Relaxed crystal structures

ZrFe4Si2 (P42/mnm), no spin, relaxed in r2SCAN:
{"group": "P4_2/mnm", "cell": {"a": 6.894, "c": 3.614}, "sites": [["Zr", "2a", 0, 0, 0], ["Fe", "8i", 0.1502, 0.583, 0], ["Si", "4f", 0.2812, 0.2812, 0]]}
